Relaxed point defects in Fr2PbO2 (P-1)

Each is one defect in a periodic cell, named by the atoms that it adds and removes. Nearby atoms may have rearranged, and its site needn't be the most stable one. Unless it was free, the lattice is the bulk crystal's, which may come from another functional.

F in place of one O atom (FFr24O23Pb12, charge +1), loosely relaxed in r2SCAN:
60
Lattice="-0.2993 6.4418 10.5665 0.3011 8.1549 -10.4524 -12.0051 7.2506 0.0881" pbc="T T T"
Fr -4.739 11.252 -8.566
Fr -10.704 14.811 -8.474
O -2.354 12.051 -6.558
O -10.332 12.058 -6.521
O -7.036 11.587 -6.373
Pb -8.675 12.731 -5.35
Fr -0.679 5.956 -5.162
Fr -2.853 9.531 -5.209
Fr -4.793 13.152 -5.088
Pb -6.943 9.893 -4.918
Pb -10.968 17.217 -4.868
O -8.615 11.019 -3.921
O -0.601 11.106 -3.933
O -5.313 10.614 -3.734
Fr -4.984 7.865 -1.851
Fr -2.924 11.491 -1.766
Fr -10.971 11.429 -1.708
Fr -9.027 15.156 -1.728
Fr -3.04 4.262 -1.455
Fr -7.044 11.535 -1.486
Fr -11.027 18.801 -1.379
Pb -8.957 7.796 -1.173
Pb -1.052 7.863 -1.158
Pb -4.983 15.104 -1.11
O -10.537 8.788 -0.142
O -2.618 8.852 -0.084
O -6.582 16.057 -0.068
O -7.228 8.599 0.004
O -0.794 6 0.111
O -11.304 15.871 0.083
O -3.264 15.885 0.073
O -8.717 5.97 0.153
O -4.753 13.259 0.189
O -5.425 5.769 0.306
O -9.488 13.046 0.376
O -1.438 13.075 0.354
Pb -7 6.768 1.335
Pb -11.078 14.029 1.4
Pb -3.027 14.048 1.384
Fr -4.862 10.286 1.513
Fr -0.964 3.019 1.606
Fr -8.955 17.614 1.744
Fr -9.066 10.377 1.869
Fr -0.996 10.445 1.929
Fr -3.03 6.668 2.013
Fr -7.058 13.986 1.962
F -6.664 11.106 3.9
O -11.353 10.765 4.142
O -3.375 10.89 4.12
Pb -1.025 4.637 5.058
Pb -4.923 12.002 5.118
Fr -7.226 8.574 5.435
Fr -9.172 12.292 5.435
Fr -11.167 15.95 5.379
Pb -3.279 9.161 5.587
O -4.944 10.406 6.552
O -9.603 9.771 6.737
O -1.657 9.866 6.736
Fr -1.265 7.045 8.698
Fr -7.258 10.593 8.861

F in place of one O atom (FFr24O23Pb12, charge -1), loosely relaxed in r2SCAN:
60
Lattice="-0.2993 6.4418 10.5665 0.3011 8.1549 -10.4524 -12.0051 7.2506 0.0881" pbc="T T T"
Fr -4.725 11.272 -8.524
Fr -10.789 14.846 -8.469
O -10.42 12.082 -6.675
O -7.085 11.718 -6.432
Pb -8.808 12.745 -5.431
Fr -0.827 5.969 -5.183
Fr -2.861 9.595 -5.158
Pb -7.009 9.924 -5.098
Fr -4.835 13.192 -5.031
Pb -10.935 17.226 -4.827
O -8.748 10.954 -4.11
O -0.604 11.105 -3.93
O -5.423 10.607 -3.841
O -9.304 17.922 -3.629
Fr -4.97 7.899 -1.779
Fr -11.036 11.434 -1.762
Fr -8.827 15.139 -1.739
Fr -3.022 4.368 -1.494
Fr -7.27 11.251 -1.535
Fr -3.135 11.53 -1.539
Fr -11.113 18.791 -1.365
Pb -9.013 7.695 -1.181
Pb -0.927 7.86 -1.216
Pb -4.748 15.281 -1.047
O -10.539 8.783 -0.178
O -2.52 8.783 -0.157
O -6.454 16.191 -0.092
O -7.308 8.444 0.022
O -8.813 5.849 0.126
O -0.682 6.016 0.08
O -11.197 15.88 0.052
O -9.422 13.028 0.298
O -1.417 13.217 0.285
O -5.45 5.749 0.374
F -5.334 11.824 0.367
Pb -3.016 14.331 1.215
Pb -7.122 6.627 1.36
Pb -10.962 14.038 1.354
Fr -0.873 3.093 1.582
Fr -8.947 17.532 1.682
Fr -9.011 10.405 1.924
Fr -1.178 10.569 1.865
Fr -6.828 13.79 1.862
Fr -2.885 6.543 1.98
Fr -5.049 9.709 1.975
O -2.628 3.998 3.929
O -6.694 11.173 3.989
O -3.333 10.841 4.146
O -11.304 10.775 4.186
Pb -0.969 4.66 5.1
Pb -5.028 12 5.054
Fr -11.277 15.965 5.229
Fr -7.167 8.679 5.397
Fr -9.079 12.328 5.443
Pb -3.3 9.171 5.641
O -4.927 10.399 6.588
O -1.619 9.87 6.754
Fr -1.23 7.083 8.586
Fr -7.209 10.581 8.811
O -3.304 8.184 10.461

F in place of one O atom (FFr24O23Pb12, atomic moments summing to 0.4 μB), relaxed in r2SCAN:
60
Lattice="-0.2993 6.4418 10.5665 0.3011 8.1549 -10.4524 -12.0051 7.2506 0.0881" pbc="T T T"
Fr -4.744 11.24 -8.603
Fr -10.748 14.814 -8.442
O -10.397 12.034 -6.536
O -7.094 11.616 -6.386
Pb -8.749 12.756 -5.375
Fr -0.893 5.862 -5.17
Fr -2.885 9.555 -5.217
Fr -4.839 13.186 -5.121
Pb -6.97 9.939 -4.913
Pb -10.991 17.243 -4.851
O -8.642 11.072 -3.91
O -0.631 11.148 -3.931
O -5.343 10.671 -3.743
O -9.341 17.926 -3.674
Fr -4.99 7.913 -1.828
Fr -8.986 15.184 -1.778
Fr -10.959 11.412 -1.703
Fr -2.972 11.481 -1.722
Fr -3.047 4.26 -1.497
Fr -7.044 11.555 -1.444
Fr -11.057 18.813 -1.378
Pb -0.996 7.832 -1.184
Pb -4.993 15.092 -1.165
Pb -8.982 7.801 -1.134
O -10.566 8.781 -0.103
O -2.564 8.821 -0.14
O -6.561 16.121 -0.135
O -7.256 8.591 0.045
O -3.267 15.922 -0.017
O -0.761 5.992 0.126
O -11.277 15.878 0.084
O -8.747 5.961 0.178
O -4.736 13.276 0.22
O -5.445 5.758 0.3
O -9.471 13.043 0.325
O -1.438 13.05 0.357
Pb -7.015 6.747 1.347
Pb -11.03 14.029 1.383
Pb -3.014 14.102 1.36
Fr -0.945 3.042 1.587
Fr -4.953 10.336 1.661
Fr -8.963 17.621 1.713
Fr -9.048 10.43 1.943
Fr -1.051 10.418 1.9
Fr -3.042 6.677 1.959
Fr -7.049 14.012 1.981
O -2.659 3.94 3.867
O -6.722 11.243 3.927
O -11.367 10.78 4.143
O -3.53 10.611 4.31
Pb -5.069 12.141 4.938
Pb -1.03 4.669 5.047
Fr -7.199 8.706 5.284
Fr -9.107 12.325 5.449
Fr -11.131 15.935 5.37
Pb -3.145 8.883 5.571
O -1.638 9.743 6.772
F -4.886 9.326 7.019
Fr -1.258 7.017 8.698
Fr -7.265 10.611 8.802
